Relaxed point defects in Nb5Ge3 (P63/mcm)

Each is one defect in a periodic cell, named by the atoms that it adds and removes. Nearby atoms may have rearranged, and its site needn't be the most stable one. Unless it was free, the lattice is the bulk crystal's, which may come from another functional.

One interstitial He atom (Ge6HeNb10), relaxed in r2SCAN with the lattice free:
17
Lattice="0 0 -5.3305 -3.8554 -6.6777 0 -3.8553 6.6777 0.0001" pbc="T T T"
Nb -4.767 -5.096 -4.073
Ge -6.169 -2.667 -4.074
Nb -5.829 -0.031 -4.074
Ge -3.024 -0.031 -4.074
Ge -6.169 2.605 -4.074
Nb -4.767 5.034 -4.073
Nb -3.836 -2.257 -2.738
Nb -3.836 2.195 -2.738
Ge -5.32 -4.138 -1.408
Nb -6.667 -1.804 -1.408
He -7.691 -0.031 -1.407
Ge -4.723 -0.031 -1.409
Nb -2.029 -0.031 -1.408
Nb -6.667 1.743 -1.408
Ge -5.32 4.077 -1.408
Nb -3.836 -2.257 -0.079
Nb -3.836 2.195 -0.079
